Relaxed structures: P4mm BaTiO3(100) on P21/c Ba2TiO4(001)

6 cells of BaTiO3(100) on 2 of Ba2TiO4(001), with [010] along [010]; the film is strained by +0.6% and −3.8% in the plane and +3.2% along its normal. The learned potential PET-MAD placed the film on the substrate, for up to three pairs of terminations. DFT then relaxed up to 6 Å on each side of the interface, with the rest of the substrate held and the rest of the film rigid, and the same atoms of each slab alone.

The interface (62 Ba, 154 O and 46 Ti atoms), relaxed in r2SCAN+rVV10:
262
Lattice="0 7.6536 0 -12.191 0 0 0 0 53.76" pbc="T T F"
Ba -12.12 3.525 6.917
Ba -6.025 3.525 6.917
O -7.677 1.701 7.325
O -1.581 1.701 7.325
O -10.683 1.336 7.437
O -4.588 1.336 7.437
O -9.591 3.996 7.936
O -3.496 3.996 7.936
O -6.742 5.918 8.002
O -0.647 5.918 8.002
Ti -9.234 2.198 8.057
Ti -3.138 2.198 8.057
Ba -9.338 6.546 8.128
Ba -3.242 6.546 8.128
Ba -6.311 1.068 9.593
Ba -0.216 1.068 9.593
O -12.187 3.618 9.598
O -6.091 3.618 9.598
Ti -6.415 5.392 9.685
Ti -0.319 5.392 9.685
O -9.06 1.499 9.754
O -2.964 1.499 9.754
O -11.006 6.275 10.253
O -4.91 6.275 10.253
O -7.853 5.856 10.715
O -1.757 5.856 10.715
Ba -9.692 3.822 10.98
Ba -3.596 3.822 10.98
Ba -9.459 0.004 12.053
Ba -3.363 0.004 12.053
O -11.251 2.032 12.175
O -5.156 2.032 12.175
O -8.1 2.486 12.679
O -2.005 2.486 12.679
Ti -6.568 1.687 13.266
Ti -0.472 1.687 13.266
Ba -6.735 5.032 13.34
Ba -0.639 5.032 13.34
O -10.148 5.209 13.361
O -4.052 5.209 13.361
O -6.846 7.57 13.422
O -0.75 7.57 13.422
O -9.563 0.083 14.843
O -3.468 0.083 14.843
O -6.261 2.444 14.904
O -0.166 2.444 14.904
Ba -9.674 2.622 14.925
Ba -3.579 2.622 14.925
Ti -9.841 5.966 14.999
Ti -3.746 5.966 14.999
O -8.309 5.168 15.586
O -2.213 5.168 15.586
O -11.253 5.622 16.09
O -5.158 5.622 16.09
Ba -6.951 7.65 16.212
Ba -0.855 7.65 16.212
Ba -6.724 3.823 17.292
Ba -0.628 3.823 17.292
O -8.517 1.795 17.414
O -2.421 1.795 17.414
O -11.461 1.341 17.919
O -5.365 1.341 17.919
Ti -9.928 2.139 18.505
Ti -3.833 2.139 18.505
O -7.413 6.271 18.6
O -1.317 6.271 18.6
Ba -10.095 6.448 18.579
Ba -4 6.448 18.579
O -10.206 3.91 18.661
O -4.111 3.91 18.661
O -9.622 1.383 20.143
O -3.527 1.383 20.143
O -6.828 3.744 20.082
O -0.733 3.744 20.082
Ba -6.939 1.205 20.164
Ba -0.844 1.205 20.164
Ti -7.106 5.514 20.238
Ti -1.011 5.514 20.238
O -11.67 6.312 20.825
O -5.574 6.312 20.825
O -8.518 5.859 21.33
O -2.423 5.859 21.33
Ba -10.311 3.83 21.451
Ba -4.216 3.83 21.451
Ba -3.94 0.058 22.404
O -5.827 1.852 22.454
Ba -10.101 0.105 22.779
O -11.843 2.276 22.873
O -8.661 2.521 23.099
O -2.627 2.524 23.178
O -5.187 5.145 23.628
Ba -0.891 5.064 23.649
Ti -7.164 1.657 23.681
O -1.311 7.591 23.652
Ti -1.12 1.712 23.789
O -7.657 7.588 23.979
Ba -7.735 4.916 24.05
O -10.488 5.395 24.442
Ti -4.429 5.939 25.03
O -4.383 0.109 25.1
O -2.802 5.255 25.14
O -6.676 2.401 25.244
Ba -4.074 2.853 25.476
O -1.031 2.155 25.554
O -10.495 0.254 25.679
Ba -10.827 2.819 26.14
Ti -10.529 6.212 26.077
Ba -2.035 7.47 26.43
O -8.727 5.608 26.544
O -0.117 5.578 26.51
Ba -6.84 7.628 26.546
O -5.218 5.348 26.558
O -4.532 3.474 28.442
Ti -8.728 5.377 28.403
Ti -0.545 5.359 28.363
O -10.558 5.517 28.443
O -2.335 5.47 28.404
O -4.556 7.404 28.358
O -8.645 3.492 28.472
O -0.338 3.484 28.451
Ti -4.879 5.385 28.463
O -10.608 1.643 28.603
O -6.554 1.613 28.648
O -2.476 1.612 28.555
O -8.57 7.436 28.587
O -0.434 7.438 28.559
O -6.665 5.482 28.693
Ti -4.715 1.601 28.817
Ti -0.636 1.617 28.819
Ti -8.782 1.61 28.859
Ba -2.622 3.611 30.522
O -4.606 5.441 30.48
Ba -2.604 7.255 30.538
O -4.581 1.59 30.603
O -0.557 1.653 30.615
Ba -10.747 3.589 30.611
Ba -6.698 3.571 30.634
O -0.514 5.415 30.612
Ba -10.752 7.284 30.569
O -8.682 1.644 30.651
O -8.703 5.421 30.67
Ba -6.703 7.301 30.663
O -10.649 1.609 32.644
O -6.55 1.613 32.647
O -2.524 1.611 32.641
O -4.543 3.52 32.587
O -0.5 3.514 32.633
Ti -8.811 5.433 32.623
O -6.542 5.431 32.648
O -2.524 5.433 32.627
Ti -0.655 5.43 32.612
O -4.544 7.349 32.602
O -8.617 7.364 32.637
O -0.507 7.363 32.605
Ti -8.819 1.609 32.733
Ti -4.712 1.605 32.72
Ti -0.687 1.608 32.716
O -8.619 3.512 32.652
O -10.658 5.44 32.665
Ti -4.7 5.432 32.673
O -8.687 1.615 34.613
O -4.623 1.615 34.613
O -0.559 1.615 34.613
O -8.687 5.442 34.613
O -4.623 5.442 34.613
O -0.559 5.442 34.613
Ba -10.754 3.511 34.713
Ba -6.69 3.511 34.713
Ba -2.627 3.511 34.713
Ba -10.754 7.338 34.713
Ba -6.69 7.338 34.713
Ba -2.627 7.338 34.713
O -10.637 1.636 36.73
O -6.573 1.636 36.73
O -2.51 1.636 36.73
O -8.617 3.54 36.691
O -4.553 3.54 36.691
O -0.489 3.54 36.691
O -10.637 5.463 36.73
O -6.573 5.463 36.73
O -2.51 5.463 36.73
O -8.617 7.367 36.691
O -4.553 7.367 36.691
O -0.489 7.367 36.691
Ti -8.788 1.571 36.82
Ti -4.725 1.571 36.82
Ti -0.661 1.571 36.82
Ti -8.788 5.398 36.82
Ti -4.725 5.398 36.82
Ti -0.661 5.398 36.82
O -8.687 1.615 38.718
O -4.623 1.615 38.718
O -0.559 1.615 38.718
O -8.687 5.442 38.718
O -4.623 5.442 38.718
O -0.559 5.442 38.718
Ba -10.754 3.511 38.817
Ba -6.69 3.511 38.817
Ba -2.627 3.511 38.817
Ba -10.754 7.338 38.817
Ba -6.69 7.338 38.817
Ba -2.627 7.338 38.817
O -10.637 1.636 40.835
O -6.573 1.636 40.835
O -2.51 1.636 40.835
O -8.617 3.54 40.796
O -4.553 3.54 40.796
O -0.489 3.54 40.796
O -10.637 5.463 40.835
O -6.573 5.463 40.835
O -2.51 5.463 40.835
O -8.617 7.367 40.796
O -4.553 7.367 40.796
O -0.489 7.367 40.796
Ti -8.788 1.571 40.925
Ti -4.725 1.571 40.925
Ti -0.661 1.571 40.925
Ti -8.788 5.398 40.925
Ti -4.725 5.398 40.925
Ti -0.661 5.398 40.925
O -8.688 1.608 42.836
O -4.624 1.608 42.836
O -0.56 1.608 42.836
O -8.688 5.435 42.836
O -4.624 5.435 42.836
O -0.56 5.435 42.836
Ba -10.765 3.513 42.856
Ba -6.702 3.513 42.856
Ba -2.638 3.513 42.856
Ba -10.765 7.34 42.856
Ba -6.702 7.34 42.856
Ba -2.638 7.34 42.856
O -10.678 1.605 44.944
O -6.614 1.605 44.944
O -2.55 1.605 44.944
O -8.653 3.517 44.893
O -4.59 3.517 44.893
O -0.526 3.517 44.893
O -10.678 5.432 44.944
O -6.614 5.432 44.944
O -2.55 5.432 44.944
O -8.653 7.344 44.893
O -4.59 7.344 44.893
O -0.526 7.344 44.893
Ti -8.775 1.602 44.963
Ti -4.711 1.602 44.963
Ti -0.648 1.602 44.963
Ti -8.775 5.429 44.963
Ti -4.711 5.429 44.963
Ti -0.648 5.429 44.963
Ba -10.773 3.517 46.84
Ba -6.71 3.517 46.84
Ba -2.646 3.517 46.84
Ba -10.773 7.344 46.84
Ba -6.71 7.344 46.84
Ba -2.646 7.344 46.84
O -8.685 1.605 46.85
O -4.622 1.605 46.85
O -0.558 1.605 46.85
O -8.685 5.432 46.85
O -4.622 5.432 46.85
O -0.558 5.432 46.85

The strained slab of P4mm BaTiO3(100) alone (30 Ba, 90 O and 30 Ti atoms), relaxed in r2SCAN+rVV10:
150
Lattice="0 7.6536 0 -12.191 0 0 0 0 32" pbc="T T F"
O -8.584 3.522 6.836
O -4.52 3.522 6.836
O -0.457 3.522 6.836
O -8.584 7.349 6.836
O -4.521 7.349 6.836
O -0.456 7.349 6.836
O -10.585 1.609 6.936
O -6.52 1.608 6.936
O -2.457 1.609 6.936
O -10.585 5.436 6.936
O -6.52 5.436 6.936
O -2.457 5.435 6.936
Ti -8.795 1.608 7.037
Ti -4.731 1.609 7.038
Ti -0.667 1.609 7.038
Ti -8.795 5.435 7.037
Ti -4.731 5.436 7.038
Ti -0.667 5.436 7.038
O -8.674 1.609 8.901
O -4.611 1.609 8.902
O -0.547 1.609 8.902
Ba -10.761 3.522 8.891
Ba -6.698 3.522 8.891
Ba -2.634 3.522 8.891
O -8.674 5.436 8.901
O -4.611 5.436 8.902
O -0.547 5.436 8.902
Ba -10.761 7.348 8.891
Ba -6.698 7.348 8.891
Ba -2.634 7.349 8.891
O -8.626 3.523 10.933
O -4.562 3.522 10.933
O -0.498 3.523 10.933
O -8.626 7.349 10.933
O -4.562 7.349 10.933
O -0.498 7.349 10.933
O -10.642 1.608 10.966
Ti -8.809 1.605 11.01
O -6.579 1.608 10.966
Ti -4.745 1.605 11.01
O -2.515 1.608 10.966
Ti -0.681 1.605 11.01
O -10.642 5.435 10.966
Ti -8.809 5.432 11.011
O -6.579 5.435 10.966
Ti -4.745 5.432 11.01
O -2.515 5.435 10.966
Ti -0.681 5.432 11.01
O -8.698 1.615 12.924
O -4.635 1.615 12.924
O -0.571 1.615 12.924
O -8.698 5.442 12.924
O -4.635 5.442 12.924
O -0.571 5.442 12.924
Ba -10.765 3.511 13.023
Ba -6.702 3.511 13.023
Ba -2.638 3.511 13.023
Ba -10.765 7.337 13.023
Ba -6.702 7.337 13.023
Ba -2.638 7.337 13.023
O -10.648 1.636 15.041
O -6.585 1.636 15.041
O -2.521 1.636 15.041
O -8.628 3.539 15.002
O -4.565 3.539 15.002
O -0.501 3.539 15.002
O -10.648 5.463 15.041
O -6.585 5.463 15.041
O -2.521 5.463 15.041
O -8.628 7.366 15.002
O -4.565 7.366 15.002
O -0.501 7.366 15.002
Ti -8.8 1.571 15.131
Ti -4.736 1.571 15.131
Ti -0.673 1.571 15.131
Ti -8.8 5.397 15.131
Ti -4.736 5.397 15.131
Ti -0.673 5.397 15.131
O -8.698 1.615 17.029
O -4.635 1.615 17.029
O -0.571 1.615 17.029
O -8.698 5.442 17.029
O -4.635 5.442 17.029
O -0.571 5.442 17.029
Ba -10.765 3.511 17.128
Ba -6.702 3.511 17.128
Ba -2.638 3.511 17.128
Ba -10.765 7.337 17.128
Ba -6.702 7.337 17.128
Ba -2.638 7.337 17.128
O -10.648 1.636 19.145
O -6.585 1.636 19.145
O -2.521 1.636 19.145
O -8.628 3.539 19.107
O -4.565 3.539 19.107
O -0.501 3.539 19.107
O -10.648 5.463 19.145
O -6.585 5.463 19.145
O -2.521 5.463 19.145
O -8.628 7.366 19.107
O -4.565 7.366 19.107
O -0.501 7.366 19.107
Ti -8.8 1.571 19.235
Ti -4.736 1.571 19.235
Ti -0.673 1.571 19.235
Ti -8.8 5.397 19.235
Ti -4.736 5.397 19.235
Ti -0.673 5.397 19.235
O -8.699 1.607 21.146
O -4.636 1.607 21.146
O -0.572 1.607 21.146
O -8.699 5.434 21.146
O -4.636 5.434 21.146
O -0.572 5.434 21.146
Ba -10.777 3.513 21.167
Ba -6.713 3.513 21.167
Ba -2.649 3.513 21.167
Ba -10.777 7.34 21.167
Ba -6.713 7.34 21.167
Ba -2.649 7.34 21.167
O -8.665 3.517 23.203
O -4.601 3.517 23.203
O -0.538 3.517 23.203
O -8.665 7.344 23.203
O -4.601 7.344 23.203
O -0.538 7.344 23.203
O -10.689 1.604 23.254
Ti -8.787 1.602 23.274
O -6.625 1.604 23.254
Ti -4.723 1.602 23.274
O -2.562 1.604 23.254
Ti -0.659 1.602 23.274
O -10.689 5.431 23.254
Ti -8.787 5.428 23.274
O -6.625 5.431 23.254
Ti -4.723 5.428 23.274
O -2.562 5.431 23.254
Ti -0.659 5.428 23.274
O -8.697 1.605 25.161
O -4.633 1.605 25.161
O -0.57 1.605 25.161
Ba -10.785 3.517 25.151
Ba -6.721 3.517 25.151
Ba -2.658 3.517 25.151
O -8.697 5.431 25.161
O -4.633 5.431 25.161
O -0.57 5.431 25.161
Ba -10.785 7.344 25.151
Ba -6.721 7.344 25.151
Ba -2.658 7.344 25.151

The interface (62 Ba, 154 O and 46 Ti atoms), relaxed in r2SCAN+rVV10:
262
Lattice="0 7.6536 0 -12.191 0 0 0 0 53.76" pbc="T T F"
Ba -12.12 3.525 6.701
Ba -6.025 3.525 6.701
O -7.677 1.701 7.109
O -1.581 1.701 7.109
O -10.683 1.336 7.221
O -4.588 1.336 7.221
O -9.591 3.996 7.72
O -3.496 3.996 7.72
Ti -9.234 2.198 7.841
Ti -3.138 2.198 7.841
O -6.742 5.918 7.786
O -0.647 5.918 7.786
Ba -9.338 6.546 7.912
Ba -3.242 6.546 7.912
Ba -6.311 1.068 9.378
Ba -0.216 1.068 9.378
O -12.187 3.618 9.383
O -6.091 3.618 9.383
O -9.06 1.499 9.539
O -2.964 1.499 9.539
Ti -6.415 5.392 9.469
Ti -0.319 5.392 9.469
O -11.006 6.275 10.037
O -4.91 6.275 10.037
O -7.853 5.856 10.499
O -1.757 5.856 10.499
Ba -9.692 3.822 10.764
Ba -3.596 3.822 10.764
Ba -9.459 0.004 11.837
Ba -3.363 0.004 11.837
O -11.251 2.032 11.959
O -5.156 2.032 11.959
O -8.1 2.486 12.464
O -2.005 2.486 12.464
Ti -6.568 1.687 13.05
Ti -0.472 1.687 13.05
Ba -6.735 5.032 13.124
Ba -0.639 5.032 13.124
O -10.148 5.209 13.145
O -4.052 5.209 13.145
O -6.846 7.57 13.207
O -0.75 7.57 13.207
O -9.563 0.083 14.627
O -3.468 0.083 14.627
O -6.261 2.444 14.688
O -0.166 2.444 14.688
Ba -9.674 2.622 14.709
Ba -3.579 2.622 14.709
Ti -9.841 5.966 14.783
Ti -3.746 5.966 14.783
O -8.309 5.168 15.37
O -2.213 5.168 15.37
O -11.253 5.622 15.875
O -5.158 5.622 15.875
Ba -6.951 7.65 15.996
Ba -0.855 7.65 15.996
Ba -6.724 3.823 17.076
Ba -0.628 3.823 17.076
O -8.517 1.795 17.198
O -2.421 1.795 17.198
O -11.461 1.341 17.703
O -5.365 1.341 17.703
Ti -9.928 2.139 18.29
Ti -3.833 2.139 18.29
O -10.206 3.91 18.446
O -4.111 3.91 18.446
O -7.413 6.271 18.384
O -1.317 6.271 18.384
Ba -10.095 6.448 18.363
Ba -4 6.448 18.363
Ba -6.939 1.205 19.949
Ba -0.844 1.205 19.949
O -9.622 1.383 19.928
O -3.527 1.383 19.928
O -6.828 3.744 19.866
O -0.733 3.744 19.866
Ti -7.106 5.514 20.022
Ti -1.011 5.514 20.022
O -11.67 6.312 20.609
O -5.574 6.312 20.609
O -8.518 5.859 21.114
O -2.423 5.859 21.114
Ba -10.311 3.83 21.236
Ba -4.216 3.83 21.236
Ba -10.109 0.014 22.286
Ba -3.979 0.007 22.341
O -5.836 2.02 22.465
O -11.87 2.155 22.645
O -2.676 2.475 22.989
O -8.731 2.55 23.083
O -10.762 5.333 23.452
O -1.338 7.472 23.511
Ti -7.227 1.624 23.572
Ti -1.169 1.606 23.558
Ba -1.339 4.906 23.627
O -7.675 7.524 23.599
Ba -7.27 4.96 23.683
O -4.495 5.332 23.665
Ba -10.509 2.728 25.088
Ti -10.526 5.927 25.156
O -3.926 0.178 25.253
O -6.806 2.105 25.261
O -0.923 2.099 25.265
Ba -4.225 2.718 25.319
Ti -4.348 6.071 25.352
O -10.441 0.092 25.474
O -9.025 5.142 25.745
O -11.913 5.192 26.007
O -2.898 5.184 25.999
O -5.958 5.63 26.063
Ba -1.168 7.324 26.284
Ba -7.801 7.431 26.303
Ba -6.426 5.01 28.736
Ba -10.568 5.06 28.715
O -8.481 3.095 28.846
O -4.385 3.117 28.782
Ba -2.433 4.998 28.767
O -8.416 7.041 28.771
O -0.386 7.05 28.771
Ba -10.552 1.231 28.879
Ba -6.377 1.321 28.944
O -0.304 3.106 28.883
O -4.349 7.015 28.868
Ba -2.457 1.312 28.965
Ti -8.566 3.165 30.738
O -8.414 5.072 30.734
O -0.284 5.081 30.745
O -10.428 6.979 30.7
O -6.375 6.978 30.746
Ti -4.489 6.968 30.75
O -8.415 1.239 30.799
O -0.29 1.236 30.812
O -4.36 1.25 30.815
O -10.45 3.159 30.773
O -6.363 3.162 30.769
Ti -4.475 3.176 30.84
O -2.318 3.159 30.784
Ti -0.397 3.167 30.766
O -4.347 5.063 30.767
Ti -8.54 6.976 30.756
O -2.309 6.984 30.777
Ti -0.446 6.979 30.781
Ba -10.523 1.249 32.809
Ba -6.473 1.241 32.816
Ba -2.396 1.244 32.825
O -8.455 3.163 32.818
O -4.395 3.165 32.791
O -0.323 3.164 32.825
Ba -10.525 5.075 32.797
Ba -6.478 5.082 32.803
Ba -2.395 5.079 32.812
O -8.464 6.971 32.78
O -4.391 6.972 32.827
O -0.324 6.972 32.787
O -8.404 1.229 34.764
O -4.34 1.229 34.764
O -0.277 1.229 34.764
O -10.424 3.133 34.803
O -6.36 3.133 34.803
O -2.297 3.133 34.803
O -8.404 5.056 34.764
O -4.34 5.056 34.764
O -0.277 5.056 34.764
O -10.424 6.96 34.803
O -6.36 6.96 34.803
O -2.297 6.96 34.803
Ti -8.575 3.198 34.892
Ti -4.512 3.198 34.892
Ti -0.448 3.198 34.892
Ti -8.575 7.025 34.892
Ti -4.512 7.025 34.892
Ti -0.448 7.025 34.892
O -8.474 3.154 36.791
O -4.41 3.154 36.791
O -0.346 3.154 36.791
O -8.474 6.981 36.791
O -4.41 6.981 36.791
O -0.346 6.981 36.791
Ba -10.541 1.258 36.89
Ba -6.477 1.258 36.89
Ba -2.413 1.258 36.89
Ba -10.541 5.085 36.89
Ba -6.477 5.085 36.89
Ba -2.413 5.085 36.89
O -8.404 1.229 38.868
O -4.34 1.229 38.868
O -0.277 1.229 38.868
O -10.424 3.133 38.907
O -6.36 3.133 38.907
O -2.297 3.133 38.907
O -8.404 5.056 38.868
O -4.34 5.056 38.868
O -0.277 5.056 38.868
O -10.424 6.96 38.907
O -6.36 6.96 38.907
O -2.297 6.96 38.907
Ti -8.575 3.198 38.997
Ti -4.512 3.198 38.997
Ti -0.448 3.198 38.997
Ti -8.575 7.025 38.997
Ti -4.512 7.025 38.997
Ti -0.448 7.025 38.997
O -8.474 3.154 40.895
O -4.41 3.154 40.895
O -0.346 3.154 40.895
O -8.474 6.981 40.895
O -4.41 6.981 40.895
O -0.346 6.981 40.895
Ba -10.541 1.258 40.995
Ba -6.477 1.258 40.995
Ba -2.413 1.258 40.995
Ba -10.541 5.085 40.995
Ba -6.477 5.085 40.995
Ba -2.413 5.085 40.995
O -8.411 1.249 42.95
O -4.347 1.249 42.95
O -0.283 1.249 42.95
O -10.417 3.164 42.969
Ti -8.583 3.162 42.995
O -6.353 3.164 42.969
Ti -4.52 3.162 42.995
O -2.289 3.164 42.969
Ti -0.456 3.162 42.995
O -8.411 5.075 42.95
O -4.347 5.075 42.95
O -0.283 5.075 42.95
O -10.417 6.99 42.969
Ti -8.583 6.989 42.995
O -6.353 6.99 42.969
Ti -4.52 6.989 42.995
O -2.289 6.99 42.969
Ti -0.456 6.989 42.995
O -8.462 3.162 44.969
O -4.398 3.162 44.969
O -0.334 3.162 44.969
O -8.462 6.989 44.969
O -4.398 6.989 44.969
O -0.334 6.989 44.969
Ba -10.55 1.25 45.055
Ba -6.487 1.25 45.055
Ba -2.423 1.25 45.055
Ba -10.55 5.076 45.055
Ba -6.487 5.076 45.055
Ba -2.423 5.076 45.055
Ti -8.601 3.163 46.893
Ti -4.537 3.163 46.893
Ti -0.473 3.163 46.893
Ti -8.601 6.99 46.893
Ti -4.537 6.99 46.893
Ti -0.473 6.99 46.893
O -10.367 3.163 46.966
O -6.303 3.163 46.966
O -2.24 3.163 46.966
O -10.367 6.99 46.966
O -6.303 6.99 46.966
O -2.24 6.99 46.966
O -8.377 1.248 47.056
O -4.314 1.248 47.056
O -0.25 1.248 47.056
O -8.377 5.074 47.056
O -4.314 5.074 47.056
O -0.25 5.074 47.056

The strained slab of P4mm BaTiO3(100) alone (30 Ba, 90 O and 30 Ti atoms), relaxed in r2SCAN+rVV10:
150
Lattice="0 7.6536 0 -12.191 0 0 0 0 32" pbc="T T F"
Ba -10.536 1.249 6.912
Ba -6.473 1.249 6.912
Ba -2.409 1.249 6.911
O -8.45 3.162 6.893
O -4.386 3.162 6.893
O -0.322 3.162 6.893
Ba -10.536 5.076 6.911
Ba -6.472 5.076 6.911
Ba -2.409 5.076 6.911
O -8.45 6.989 6.893
O -4.386 6.989 6.893
O -0.322 6.989 6.893
O -8.419 1.249 8.837
O -4.355 1.249 8.837
O -0.291 1.249 8.837
O -10.443 3.162 8.813
Ti -8.549 3.163 8.826
O -6.379 3.162 8.813
Ti -4.486 3.163 8.826
O -2.315 3.162 8.813
Ti -0.422 3.163 8.826
O -8.419 5.076 8.837
O -4.355 5.076 8.837
O -0.291 5.076 8.837
O -10.443 6.989 8.813
Ti -8.549 6.99 8.826
O -6.379 6.989 8.813
Ti -4.486 6.99 8.826
O -2.315 6.989 8.813
Ti -0.422 6.99 8.826
Ba -10.531 1.254 10.871
Ba -6.467 1.254 10.871
Ba -2.403 1.254 10.871
O -8.458 3.16 10.863
O -4.395 3.16 10.862
O -0.331 3.16 10.863
Ba -10.531 5.081 10.871
Ba -6.467 5.081 10.871
Ba -2.403 5.081 10.871
O -8.458 6.987 10.863
O -4.395 6.987 10.862
O -0.331 6.987 10.863
O -8.406 1.235 12.821
O -4.343 1.235 12.821
O -0.279 1.235 12.821
O -8.406 5.062 12.821
O -4.343 5.062 12.821
O -0.279 5.062 12.821
O -10.427 3.139 12.86
O -6.363 3.139 12.86
O -2.299 3.139 12.86
Ti -8.578 3.204 12.95
Ti -4.514 3.204 12.95
Ti -0.451 3.204 12.95
O -10.427 6.965 12.86
Ti -8.578 7.031 12.95
O -6.363 6.965 12.86
Ti -4.514 7.031 12.95
O -2.299 6.965 12.86
Ti -0.451 7.031 12.95
O -8.476 3.159 14.848
O -4.413 3.159 14.848
O -0.349 3.159 14.848
O -8.476 6.986 14.848
O -4.413 6.986 14.848
O -0.349 6.986 14.848
Ba -10.543 1.264 14.947
Ba -6.48 1.264 14.947
Ba -2.416 1.264 14.947
Ba -10.543 5.091 14.947
Ba -6.48 5.091 14.947
Ba -2.416 5.091 14.947
O -8.406 1.235 16.926
O -4.343 1.235 16.926
O -0.279 1.235 16.926
O -8.406 5.062 16.926
O -4.343 5.062 16.926
O -0.279 5.062 16.926
O -10.427 3.139 16.965
O -6.363 3.139 16.965
O -2.299 3.139 16.965
O -10.427 6.965 16.965
O -6.363 6.965 16.965
O -2.299 6.965 16.965
Ti -8.578 3.204 17.055
Ti -4.514 3.204 17.055
Ti -0.451 3.204 17.055
Ti -8.578 7.031 17.055
Ti -4.514 7.031 17.055
Ti -0.451 7.031 17.055
O -8.476 3.159 18.953
O -4.413 3.159 18.953
O -0.349 3.159 18.953
O -8.476 6.986 18.953
O -4.413 6.986 18.953
O -0.349 6.986 18.953
Ba -10.543 1.264 19.052
Ba -6.48 1.264 19.052
Ba -2.416 1.264 19.052
Ba -10.543 5.091 19.052
Ba -6.48 5.091 19.052
Ba -2.416 5.091 19.052
O -8.413 1.254 21.008
O -4.349 1.254 21.008
O -0.286 1.254 21.008
O -10.419 3.169 21.026
O -6.356 3.169 21.026
O -2.292 3.169 21.026
O -8.413 5.081 21.008
O -4.349 5.081 21.008
O -0.286 5.081 21.008
O -10.419 6.996 21.026
O -6.356 6.996 21.026
O -2.292 6.996 21.026
Ti -8.586 3.168 21.052
Ti -4.522 3.168 21.052
Ti -0.459 3.168 21.052
Ti -8.586 6.995 21.052
Ti -4.522 6.995 21.052
Ti -0.459 6.995 21.052
O -8.464 3.168 23.026
O -4.401 3.168 23.026
O -0.337 3.168 23.026
O -8.464 6.995 23.026
O -4.401 6.995 23.026
O -0.337 6.995 23.026
Ba -10.553 1.255 23.112
Ba -6.489 1.255 23.112
Ba -2.426 1.255 23.112
Ba -10.553 5.082 23.112
Ba -6.489 5.082 23.112
Ba -2.426 5.082 23.112
O -10.37 3.169 25.023
Ti -8.603 3.169 24.95
O -6.306 3.169 25.023
Ti -4.54 3.169 24.95
O -2.242 3.169 25.023
Ti -0.476 3.169 24.95
O -10.37 6.995 25.023
Ti -8.603 6.996 24.95
O -6.306 6.995 25.023
Ti -4.54 6.996 24.95
O -2.242 6.995 25.023
Ti -0.476 6.996 24.95
O -8.38 1.253 25.114
O -4.316 1.253 25.114
O -0.253 1.253 25.114
O -8.38 5.08 25.114
O -4.316 5.08 25.114
O -0.253 5.08 25.114
